Relaxed structures: I-42d AgGaTe2(103) on P-6c2 BaTiSi3O9(0001)

2 cells of AgGaTe2(103) on 4 of BaTiSi3O9(0001), with [010] along [11-20]; the film is strained by +4.9% and +2.2% in the plane and −3.7% along its normal. The learned potential PET-MAD placed the film on the substrate, for up to three pairs of terminations. DFT then relaxed up to 6 Å on each side of the interface, with the rest of the substrate held and the rest of the film rigid, and the same atoms of each slab alone.

The interface (28 Ag, 16 Ba, 28 Ga, 144 O, 48 Si, 56 Te and 16 Ti atoms), relaxed in r2SCAN+rVV10:
336
Lattice="6.6303 0 0 0 22.9682 0 0 0 56" pbc="T T F"
O 3.287 9.592 6.694
O 3.287 21.076 6.694
O 6.511 2.586 6.791
O 6.511 14.07 6.791
O 5.566 5.208 6.978
O 5.566 16.692 6.978
Ti 6.35 3.944 7.897
Ti 6.35 15.428 7.897
Ba 0.018 0.508 7.957
Ba 3.499 5.801 7.983
Ba 0.018 11.992 7.957
Ba 3.499 17.285 7.983
Ti 3.304 9.646 8.337
Ti 3.304 21.13 8.337
O 0.952 5.213 8.95
O 0.952 16.697 8.95
O 4.8 3.751 9.048
O 1.562 9.628 9.044
O 4.174 11.181 9.01
O 4.8 15.235 9.048
O 1.562 21.112 9.044
O 4.174 22.665 9.01
O 4.162 8.155 9.089
O 4.162 19.639 9.089
O 0.729 2.524 9.251
O 0.729 14.008 9.251
Si 0.567 5.941 10.325
Si 0.567 17.425 10.325
O 5.629 6.492 10.358
O 1.503 7.313 10.402
Si 1.152 8.904 10.444
O 5.629 17.976 10.358
O 1.503 18.797 10.402
Si 1.152 20.388 10.444
Si 3.819 0.321 10.478
O 2.272 0.823 10.484
Si 4.476 3.18 10.508
Si 4.982 7.986 10.487
Si 3.819 11.805 10.478
O 2.272 12.307 10.484
Si 4.476 14.664 10.508
Si 4.982 19.47 10.487
O 4.835 1.585 10.624
Si 1.607 2.352 10.552
O 6.168 9.096 10.557
O 4.835 13.069 10.624
Si 1.607 13.836 10.552
O 6.168 20.58 10.557
O 2.867 3.378 10.693
O 2.867 14.862 10.693
O 5.099 3.976 11.745
O 0.883 5.139 11.693
O 1.754 9.635 11.737
O 4.175 10.841 11.707
O 5.099 15.46 11.745
O 0.883 16.623 11.693
O 1.754 21.119 11.737
O 4.175 22.325 11.707
O 4.054 8.08 11.786
O 4.054 19.564 11.786
O 0.744 2.346 11.908
O 0.744 13.83 11.908
Ba 0 0 12.885
Ti 0 3.828 12.885
Ba 3.315 5.742 12.885
Ti 3.315 9.57 12.885
Ba 0 11.484 12.885
Ti 0 15.312 12.885
Ba 3.315 17.226 12.885
Ti 3.315 21.054 12.885
O 5.883 2.409 13.989
O 1.603 3.89 13.989
O 5.775 5.185 13.989
O 2.568 8.151 13.989
O 4.918 9.633 13.989
O 2.46 10.927 13.989
O 5.883 13.893 13.989
O 1.603 15.375 13.989
O 5.775 16.669 13.989
O 2.568 19.635 13.989
O 4.918 21.117 13.989
O 2.46 22.411 13.989
Si 2.817 0.252 15.331
O 4.362 0.796 15.331
O 1.823 1.566 15.331
Si 5.003 2.313 15.331
Si 2.125 3.176 15.331
O 3.76 3.38 15.331
Si 6.132 5.994 15.331
O 1.047 6.538 15.331
O 5.138 7.308 15.331
Si 1.688 8.056 15.331
Si 5.44 8.918 15.331
O 0.445 9.122 15.331
Si 2.817 11.736 15.331
O 4.362 12.28 15.331
O 1.823 13.05 15.331
Si 5.003 13.798 15.331
Si 2.125 14.66 15.331
O 3.76 14.864 15.331
Si 6.132 17.478 15.331
O 1.047 18.022 15.331
O 5.138 18.792 15.331
Si 1.688 19.54 15.331
Si 5.44 20.402 15.331
O 0.445 20.606 15.331
O 5.883 2.409 16.673
O 1.603 3.89 16.673
O 5.775 5.185 16.673
O 2.568 8.151 16.673
O 4.918 9.633 16.673
O 2.46 10.927 16.673
O 5.883 13.893 16.673
O 1.603 15.375 16.673
O 5.775 16.669 16.673
O 2.568 19.635 16.673
O 4.918 21.117 16.673
O 2.46 22.411 16.673
Ba 0 0 17.777
Ti 0 3.828 17.777
Ba 3.315 5.742 17.777
Ti 3.315 9.57 17.777
Ba 0 11.484 17.777
Ti 0 15.312 17.777
Ba 3.315 17.226 17.777
Ti 3.315 21.054 17.777
O 0.747 2.409 18.881
O 5.028 3.89 18.881
O 0.855 5.185 18.881
O 4.062 8.151 18.881
O 1.713 9.633 18.881
O 4.171 10.927 18.881
O 0.747 13.893 18.881
O 5.028 15.375 18.881
O 0.855 16.669 18.881
O 4.062 19.635 18.881
O 1.713 21.117 18.881
O 4.171 22.411 18.881
Si 3.813 0.252 20.223
O 2.268 0.796 20.223
O 4.807 1.566 20.223
Si 1.627 2.313 20.223
Si 4.505 3.176 20.223
O 2.871 3.38 20.223
Si 0.498 5.994 20.223
O 5.583 6.538 20.223
O 1.492 7.308 20.223
Si 4.942 8.056 20.223
Si 1.19 8.918 20.223
O 6.186 9.122 20.223
Si 3.813 11.736 20.223
O 2.268 12.28 20.223
O 4.807 13.05 20.223
Si 1.627 13.798 20.223
Si 4.505 14.66 20.223
O 2.871 14.864 20.223
Si 0.498 17.478 20.223
O 5.583 18.022 20.223
O 1.492 18.792 20.223
Si 4.942 19.54 20.223
Si 1.19 20.402 20.223
O 6.186 20.606 20.223
O 0.697 2.386 21.533
O 1.707 21.129 21.526
O 4.223 22.373 21.498
O 4.987 3.826 21.616
O 0.78 5.165 21.609
O 4.041 8.158 21.555
O 1.7 9.635 21.574
O 4.167 10.949 21.572
O 0.768 13.9 21.581
O 5.11 15.33 21.602
O 0.888 16.689 21.565
O 4.092 19.642 21.575
Ti 3.35 9.626 22.616
Ti 3.295 21.098 22.57
Ba 6.542 22.937 22.568
Ti 6.609 3.726 22.696
Ti 0.208 15.373 22.715
Ba 3.315 5.576 22.817
Ba 0.045 11.543 22.771
Ba 3.631 17.331 22.896
O 2.329 22.586 23.408
O 1.987 15.329 23.531
O 4.898 9.731 23.696
O 2.635 19.684 23.726
O 1.483 3.571 23.792
O 2.544 8.072 23.774
O 2.446 10.821 23.865
O 4.615 21.341 23.889
O 5.78 2.19 24.006
O 5.756 4.868 23.959
O 6.222 13.982 24.002
O 6.308 16.859 24.006
O 5.311 7.291 24.265
O 0.325 20.8 24.251
Si 1.363 7.995 24.771
O 4.498 12.204 24.916
Si 1.668 20.16 24.901
Si 5.982 6.021 25.033
Si 5.203 8.796 24.979
O 2.038 13.1 24.99
Si 2.392 14.688 24.959
O 5.222 19 24.997
Si 5.507 20.622 24.999
Si 2.575 22.893 24.953
O 3.499 3.078 25.083
O 0.295 9.101 25.133
Si 2.92 11.728 25.119
O 4.032 14.789 25.149
O 4.084 0.483 25.157
Si 4.694 1.988 25.159
Si 1.871 2.845 25.198
O 0.971 6.488 25.164
Si 5.197 13.662 25.185
O 1.613 1.209 25.334
Si 6.413 17.871 25.269
O 1.153 18.758 25.591
O 2.297 21.459 25.74
O 1.755 15.582 26.102
O 4.325 8.836 26.246
O 1.213 3.604 26.43
O 5.657 21.25 26.46
O 2.657 11.09 26.552
Te 4.815 5.771 27.159
Te 5.599 16.892 27.395
Te 6.333 13.065 27.503
Ga 6.516 3.879 27.63
Te 4.875 1.814 27.73
Ga 1.002 15.35 27.738
Ga 5.273 22.114 28.021
Ga 1.901 10.849 28.143
Te 0.168 8.932 28.478
Te 3.381 20.376 28.611
Ag 5.425 18.781 29.347
Te 2.967 15.795 29.405
Ag 1.667 7.091 29.731
Ag 4.861 13.794 29.827
Te 0.815 4.437 29.946
Te 3.493 11.359 30.214
Te 0.238 22.633 30.183
Ag 1.863 1.827 30.258
Ga 5.321 9.424 30.622
Ga 1.998 20.764 30.748
Te 3.965 7.194 31.16
Te 0.568 18.634 31.349
Ga 5.374 4.961 31.491
Ga 1.853 16.332 31.646
Te 0.148 14.308 31.912
Te 3.757 2.888 32.008
Ag 5.206 0.616 32.396
Ag 1.891 12.1 32.396
Te 0.185 9.899 32.773
Te 3.5 21.383 32.773
Ag 1.88 7.695 33.155
Ag 5.196 19.179 33.155
Te 0.315 5.399 33.563
Te 3.63 16.883 33.563
Ga 1.939 3.314 33.985
Ga 5.254 14.799 33.985
Te 0.464 1.133 34.414
Te 3.779 12.617 34.414
Ga 5.256 10.434 34.835
Ga 1.94 21.919 34.835
Te 3.627 8.352 35.254
Te 0.312 19.836 35.254
Ag 5.206 6.064 35.664
Ag 1.891 17.548 35.664
Te 3.5 3.864 36.041
Te 0.185 15.348 36.041
Ag 5.196 1.659 36.423
Ag 1.88 13.144 36.423
Te 0.315 10.848 36.831
Te 3.63 22.332 36.831
Ga 1.939 8.763 37.253
Ga 5.254 20.247 37.253
Te 0.464 6.581 37.682
Te 3.779 18.065 37.682
Ga 1.94 4.399 38.103
Ga 5.256 15.883 38.103
Te 0.312 2.316 38.522
Te 3.627 13.8 38.522
Ag 1.891 0.028 38.932
Ag 5.206 11.513 38.932
Te 3.5 9.312 39.309
Te 0.185 20.796 39.309
Ag 5.196 7.108 39.691
Ag 1.88 18.592 39.691
Te 3.63 4.812 40.099
Te 0.315 16.296 40.099
Ga 5.254 2.727 40.521
Ga 1.939 14.211 40.521
Te 3.779 0.546 40.95
Te 0.464 12.03 40.95
Ga 1.94 9.847 41.371
Ga 5.256 21.331 41.371
Te 0.312 7.765 41.79
Te 3.627 19.249 41.79
Ag 1.891 5.477 42.2
Ag 5.206 16.961 42.2
Te 0.185 3.277 42.577
Te 3.5 14.761 42.577
Ag 1.88 1.072 42.959
Ag 5.196 12.556 42.959
Te 3.63 10.261 43.366
Te 0.315 21.745 43.366
Ga 5.254 8.176 43.789
Ga 1.939 19.66 43.789
Te 3.779 5.994 44.218
Te 0.464 17.478 44.218
Ga 5.303 3.859 44.65
Ga 1.988 15.343 44.65
Te 3.615 1.829 45.025
Te 0.3 13.314 45.025
Ag 1.831 11.03 45.506
Ag 5.146 22.514 45.506
Te 0.233 8.714 45.857
Te 3.548 20.198 45.857
Ag 2.077 6.519 46.417
Ag 5.393 18.003 46.417
Te 0.308 4.312 46.671
Te 3.623 15.796 46.671
Ga 2.035 2.293 47.108
Ga 5.35 13.777 47.108
Te 0.599 0.004 47.377
Ga 4.823 9.018 47.441
Te 3.914 11.488 47.377
Ga 1.508 20.502 47.441
Ag 4.618 4.859 48.161
Ag 1.303 16.343 48.161
Ag 5.036 1.175 48.35
Ag 1.721 12.659 48.35
Te 3.498 7.332 48.713
Te 0.183 18.816 48.713
Te 3.181 2.79 49.341
Te 6.496 14.274 49.341

The strained slab of I-42d AgGaTe2(103) alone (28 Ag, 28 Ga and 56 Te atoms), relaxed in r2SCAN+rVV10:
112
Lattice="6.6303 0 0 0 22.9682 0 0 0 35.84" pbc="T T F"
Te 3.28 5.557 6.616
Te 6.601 17.047 6.616
Te 3.738 1.534 7.635
Te 0.424 13.021 7.633
Ga 4.645 3.979 7.902
Ga 1.332 15.465 7.901
Te 0.304 8.86 8.549
Te 3.619 20.342 8.549
Ag 2.121 6.685 8.827
Ag 5.432 18.164 8.829
Ga 1.569 11.089 8.882
Ga 4.884 22.571 8.883
Te 0.151 4.444 9.332
Te 3.467 15.926 9.334
Ag 1.888 2.261 9.662
Ag 5.206 13.743 9.661
Te 3.742 11.378 10.212
Te 0.427 22.861 10.212
Ga 5.305 9.192 10.601
Ga 1.99 20.675 10.601
Te 3.779 7.096 11.055
Te 0.463 18.579 11.055
Ga 5.296 4.933 11.448
Ga 1.98 16.418 11.449
Te 3.608 2.893 11.846
Te 0.293 14.377 11.846
Ag 5.21 0.624 12.282
Ag 1.895 12.108 12.282
Te 0.189 9.908 12.658
Te 3.505 21.392 12.658
Ag 1.885 7.703 13.04
Ag 5.2 19.188 13.04
Te 0.319 5.407 13.448
Te 3.635 16.892 13.448
Ga 1.943 3.323 13.871
Ga 5.258 14.807 13.871
Te 0.468 1.141 14.3
Te 3.784 12.625 14.3
Ga 5.26 10.443 14.721
Ga 1.945 21.927 14.721
Te 3.631 8.36 15.14
Te 0.316 19.844 15.14
Ag 5.21 6.072 15.55
Ag 1.895 17.557 15.55
Te 3.505 3.872 15.926
Te 0.189 15.356 15.926
Ag 5.2 1.668 16.308
Ag 1.885 13.152 16.308
Te 0.319 10.856 16.716
Te 3.635 22.34 16.716
Ga 1.943 8.771 17.139
Ga 5.258 20.255 17.139
Te 0.468 6.59 17.567
Te 3.784 18.074 17.567
Ga 1.945 4.407 17.989
Ga 5.26 15.891 17.989
Te 0.316 2.324 18.408
Te 3.631 13.809 18.408
Ag 1.895 0.037 18.818
Ag 5.21 11.521 18.818
Te 3.505 9.32 19.194
Te 0.189 20.805 19.194
Ag 5.2 7.116 19.576
Ag 1.885 18.601 19.576
Te 3.635 4.82 19.984
Te 0.319 16.305 19.984
Ga 5.258 2.736 20.407
Ga 1.943 14.22 20.407
Te 3.784 0.554 20.835
Te 0.468 12.038 20.835
Ga 1.945 9.856 21.256
Ga 5.26 21.34 21.256
Te 0.316 7.773 21.676
Te 3.631 19.257 21.676
Ag 1.895 5.485 22.085
Ag 5.21 16.97 22.085
Te 0.189 3.285 22.462
Te 3.505 14.769 22.462
Ag 1.885 1.081 22.844
Ag 5.2 12.565 22.844
Te 3.635 10.269 23.252
Te 0.319 21.753 23.252
Ga 5.258 8.184 23.675
Ga 1.943 19.668 23.675
Te 3.784 6.003 24.103
Te 0.468 17.487 24.103
Ga 5.308 3.868 24.535
Ga 1.993 15.352 24.535
Te 3.62 1.838 24.91
Te 0.304 13.322 24.91
Ag 1.835 11.038 25.392
Ag 5.15 22.522 25.392
Te 0.237 8.722 25.742
Te 3.552 20.206 25.742
Ag 2.082 6.527 26.302
Ag 5.397 18.012 26.302
Te 0.312 4.321 26.557
Te 3.628 15.805 26.557
Ga 2.04 2.302 26.993
Ga 5.355 13.786 26.993
Te 0.604 0.012 27.263
Ga 4.828 9.026 27.326
Te 3.919 11.496 27.263
Ga 1.513 20.51 27.326
Ag 4.622 4.868 28.047
Ag 1.307 16.352 28.047
Ag 5.04 1.184 28.235
Ag 1.725 12.668 28.235
Te 3.503 7.341 28.598
Te 0.188 18.825 28.598
Te 3.186 2.798 29.227
Te 6.501 14.282 29.227

The interface (28 Ag, 16 Ba, 28 Ga, 144 O, 48 Si, 56 Te and 16 Ti atoms), relaxed in r2SCAN+rVV10:
336
Lattice="6.6303 0 0 0 22.9682 0 0 0 56" pbc="T T F"
O 3.554 8.343 6.908
O 2.045 10.373 6.943
O 3.554 19.827 6.908
O 2.045 21.858 6.943
O 0.814 4.383 6.976
O 0.814 15.868 6.976
O 0.05 8.93 7.164
O 0.05 20.414 7.164
O 4.035 0.844 7.329
O 5.469 6.7 7.315
O 4.035 12.328 7.329
O 5.469 18.184 7.315
O 1.56 1.617 7.399
O 3.432 3.437 7.447
Si 1.844 8.667 7.439
O 1.56 13.101 7.399
O 3.432 14.921 7.447
Si 1.844 20.151 7.439
Si 5.13 8.36 7.498
Si 5.13 19.844 7.498
O 1.502 6.851 7.564
O 1.502 18.335 7.564
Si 2.491 0.216 7.709
Si 1.742 3.242 7.721
Si 0.216 5.853 7.692
Si 2.491 11.7 7.709
Si 1.742 14.726 7.721
Si 0.216 17.337 7.692
Si 4.442 2.274 7.899
Si 4.442 13.758 7.899
O 5.651 2.464 8.839
O 5.651 13.948 8.839
O 4.833 9.119 8.971
O 4.833 20.603 8.971
O 6.265 5.265 9.101
O 2.113 8.742 9.06
O 6.265 16.749 9.101
O 2.113 20.226 9.06
O 1.713 3.599 9.274
O 2.567 11.393 9.281
O 1.713 15.083 9.274
O 2.567 22.877 9.281
Ba 3.454 5.965 9.71
Ba 3.454 17.449 9.71
Ba 0.005 11.218 10.096
Ba 0.005 22.702 10.096
Ti 3.322 9.61 10.161
Ti 3.322 21.094 10.161
Ti 0.069 3.872 10.311
Ti 0.069 15.356 10.311
O 5.024 3.901 11.247
O 5.024 15.386 11.247
O 0.674 2.356 11.315
O 0.936 5.13 11.343
O 4.02 8.14 11.283
O 4.236 10.914 11.288
O 0.674 13.84 11.315
O 0.936 16.614 11.343
O 4.02 19.624 11.283
O 4.236 22.398 11.288
O 1.758 9.71 11.36
O 1.758 21.194 11.36
Si 3.813 0.252 12.62
O 2.268 0.796 12.62
O 4.807 1.566 12.62
Si 1.627 2.313 12.62
Si 4.505 3.176 12.62
O 2.871 3.38 12.62
Si 0.498 5.994 12.62
O 5.583 6.538 12.62
O 1.492 7.308 12.62
Si 4.942 8.056 12.62
Si 1.19 8.918 12.62
O 6.186 9.122 12.62
Si 3.813 11.736 12.62
O 2.268 12.28 12.62
O 4.807 13.05 12.62
Si 1.627 13.798 12.62
Si 4.505 14.66 12.62
O 2.871 14.864 12.62
Si 0.498 17.478 12.62
O 5.583 18.022 12.62
O 1.492 18.792 12.62
Si 4.942 19.54 12.62
Si 1.19 20.402 12.62
O 6.186 20.606 12.62
O 0.747 2.409 13.962
O 5.028 3.89 13.962
O 0.855 5.185 13.962
O 4.062 8.151 13.962
O 1.713 9.633 13.962
O 4.171 10.927 13.962
O 0.747 13.893 13.962
O 5.028 15.375 13.962
O 0.855 16.669 13.962
O 4.062 19.635 13.962
O 1.713 21.117 13.962
O 4.171 22.411 13.962
Ba 0 0 15.066
Ti 0 3.828 15.066
Ba 3.315 5.742 15.066
Ti 3.315 9.57 15.066
Ba 0 11.484 15.066
Ti 0 15.312 15.066
Ba 3.315 17.226 15.066
Ti 3.315 21.054 15.066
O 5.883 2.409 16.17
O 1.603 3.89 16.17
O 5.775 5.185 16.17
O 2.568 8.151 16.17
O 4.918 9.633 16.17
O 2.46 10.927 16.17
O 5.883 13.893 16.17
O 1.603 15.375 16.17
O 5.775 16.669 16.17
O 2.568 19.635 16.17
O 4.918 21.117 16.17
O 2.46 22.411 16.17
Si 2.817 0.252 17.512
O 4.362 0.796 17.512
O 1.823 1.566 17.512
Si 5.003 2.313 17.512
Si 2.125 3.176 17.512
O 3.76 3.38 17.512
Si 6.132 5.994 17.512
O 1.047 6.538 17.512
O 5.138 7.308 17.512
Si 1.688 8.056 17.512
Si 5.44 8.918 17.512
O 0.445 9.122 17.512
Si 2.817 11.736 17.512
O 4.362 12.28 17.512
O 1.823 13.05 17.512
Si 5.003 13.798 17.512
Si 2.125 14.66 17.512
O 3.76 14.864 17.512
Si 6.132 17.478 17.512
O 1.047 18.022 17.512
O 5.138 18.792 17.512
Si 1.688 19.54 17.512
Si 5.44 20.402 17.512
O 0.445 20.606 17.512
O 5.883 2.409 18.855
O 1.603 3.89 18.855
O 5.775 5.185 18.855
O 2.568 8.151 18.855
O 4.918 9.633 18.855
O 2.46 10.927 18.855
O 5.883 13.893 18.855
O 1.603 15.375 18.855
O 5.775 16.669 18.855
O 2.568 19.635 18.855
O 4.918 21.117 18.855
O 2.46 22.411 18.855
Ba 0 0 19.959
Ti 0 3.828 19.959
Ba 3.315 5.742 19.959
Ti 3.315 9.57 19.959
Ba 0 11.484 19.959
Ti 0 15.312 19.959
Ba 3.315 17.226 19.959
Ti 3.315 21.054 19.959
O 0.704 2.413 21.019
O 4.16 8.098 20.958
O 4.973 15.323 20.967
O 1.7 21.105 21.035
O 5.048 4.003 21.069
O 0.875 5.19 21.082
O 4.196 10.867 21.134
O 0.699 13.837 21.059
O 0.841 16.605 21.117
O 3.98 19.613 21.122
O 4.173 22.365 21.078
O 1.806 9.652 21.196
O 4.795 1.624 22.174
Si 3.822 0.333 22.329
O 2.265 0.835 22.326
Si 4.463 3.206 22.333
O 2.835 3.408 22.274
Si 4.988 8.045 22.32
Si 4.444 14.652 22.323
O 2.816 14.812 22.312
O 6.155 20.567 22.291
Si 1.594 2.336 22.353
Si 0.556 6.003 22.417
O 1.537 7.318 22.406
O 6.211 9.127 22.401
Si 3.803 11.741 22.425
O 2.251 12.235 22.428
O 4.785 13.043 22.407
Si 1.566 13.766 22.421
O 5.574 17.967 22.353
O 1.462 18.768 22.419
Si 4.957 19.476 22.387
Si 1.141 20.376 22.352
O 5.639 6.548 22.482
Si 1.206 8.912 22.483
Si 0.493 17.415 22.476
O 4.005 8.199 23.592
O 4.931 15.458 23.605
O 0.758 2.457 23.706
O 4.917 3.817 23.747
O 1.656 21.093 23.708
O 0.962 5.233 23.781
O 4.168 10.961 23.831
O 0.723 13.851 23.765
O 0.816 16.652 23.837
O 4.221 19.589 23.839
O 4.085 22.64 23.773
O 1.633 9.493 23.954
Ti 3.33 21.127 24.507
Ti 3.353 9.538 24.735
Ti 6.558 3.996 24.771
Ba 3.378 17.219 24.802
Ba 6.585 11.761 24.912
Ba 3.412 5.828 24.951
Ti 6.302 15.334 24.961
Ba 1.423 0.677 25.615
O 5.656 5.198 25.801
O 5.402 13.769 25.757
O 5.549 16.484 25.948
O 3.972 8.631 26.15
O 2.959 21.448 26.104
O 0.848 3.284 26.168
Te 4.809 1.23 26.847
Ga 4.105 14 27.029
Te 1.85 15.21 27.005
Te 2.628 11.45 27.196
Ga 6.443 2.981 27.74
Te 5.444 5.381 27.999
Ga 3.587 9.129 27.963
Te 1.718 7.316 28.192
Te 5.277 18.607 28.31
Ag 2.821 4.841 28.744
Ag 0.219 16.527 29.12
Ag 0.608 11.876 29.235
Ga 6.093 21.045 29.192
Ag 4.239 22.807 29.177
Te 1.804 2.4 29.313
Te 5.418 14.094 29.275
Te 5.381 9.733 29.819
Te 2.123 21.114 29.886
Ga 3.678 19.015 30.327
Ga 0.348 7.705 30.412
Te 5.607 5.455 30.908
Te 2.285 16.855 30.925
Ga 3.728 14.664 31.209
Ga 0.36 3.136 31.34
Te 5.276 1.175 31.595
Te 2.043 12.63 31.59
Ag 3.642 10.401 32.051
Ag 0.327 21.885 32.051
Te 1.936 8.2 32.428
Te 5.251 19.684 32.428
Ag 3.632 5.996 32.809
Ag 0.317 17.48 32.809
Te 2.066 3.7 33.217
Te 5.381 15.184 33.217
Ga 3.69 1.615 33.64
Ga 0.375 13.1 33.64
Te 5.53 10.918 34.069
Te 2.215 22.402 34.069
Ga 0.377 8.736 34.49
Ga 3.692 20.22 34.49
Te 5.378 6.653 34.909
Te 2.063 18.137 34.909
Ag 0.327 4.365 35.319
Ag 3.642 15.849 35.319
Te 5.251 2.165 35.695
Te 1.936 13.649 35.695
Ag 3.632 11.445 36.077
Ag 0.317 22.929 36.077
Te 2.066 9.149 36.485
Te 5.381 20.633 36.485
Ga 3.69 7.064 36.908
Ga 0.375 18.548 36.908
Te 2.215 4.882 37.337
Te 5.53 16.366 37.337
Ga 3.692 2.7 37.758
Ga 0.377 14.184 37.758
Te 2.063 0.617 38.177
Te 5.378 12.101 38.177
Ag 0.327 9.814 38.587
Ag 3.642 21.298 38.587
Te 5.251 7.613 38.963
Te 1.936 19.097 38.963
Ag 0.317 5.409 39.345
Ag 3.632 16.893 39.345
Te 5.381 3.113 39.753
Te 2.066 14.597 39.753
Ga 0.375 1.028 40.176
Ga 3.69 12.513 40.176
Te 2.215 10.331 40.605
Te 5.53 21.815 40.605
Ga 3.692 8.148 41.026
Ga 0.377 19.633 41.026
Te 2.063 6.066 41.445
Te 5.378 17.55 41.445
Ag 3.642 3.778 41.855
Ag 0.327 15.262 41.855
Te 1.936 1.578 42.231
Te 5.251 13.062 42.231
Ag 0.317 10.858 42.613
Ag 3.632 22.342 42.613
Te 5.381 8.562 43.021
Te 2.066 20.046 43.021
Ga 0.375 6.477 43.444
Ga 3.69 17.961 43.444
Te 5.53 4.295 43.872
Te 2.215 15.779 43.872
Ga 0.424 2.16 44.304
Ga 3.74 13.644 44.304
Te 5.366 0.131 44.679
Te 2.051 11.615 44.679
Ag 3.582 9.331 45.161
Ag 0.267 20.815 45.161
Te 1.984 7.015 45.512
Te 5.299 18.499 45.512
Ag 3.829 4.82 46.071
Ag 0.513 16.304 46.071
Te 2.059 2.614 46.326
Te 5.374 14.098 46.326
Ga 3.786 0.594 46.762
Ga 0.471 12.079 46.762
Te 5.666 9.789 47.032
Te 2.35 21.273 47.032
Ga 6.575 7.319 47.095
Ga 3.259 18.803 47.095
Ag 6.369 3.16 47.816
Ag 3.054 14.644 47.816
Ag 3.472 10.961 48.005
Ag 0.157 22.445 48.005
Te 5.25 5.633 48.367
Te 1.935 17.117 48.367
Te 4.933 1.091 48.996
Te 1.617 12.575 48.996
